Relaxed crystal structures

Zr6Ni2N (C2/m), relaxed in PBEsol:
{"group": "C2/m", "cell": {"a": 10.8, "b": 3.277, "c": 8.867, "beta": 91.9}, "sites": [["Zr", "4i", 0.0714, 0, 0.2433], ["Zr", "4i", 0.3643, 0, 0.4427], ["Zr", "4i", 0.369, 0, 0.0582], ["Ni", "4i", 0.2375, 0, 0.748], ["N", "2a", 0, 0, 0]]}
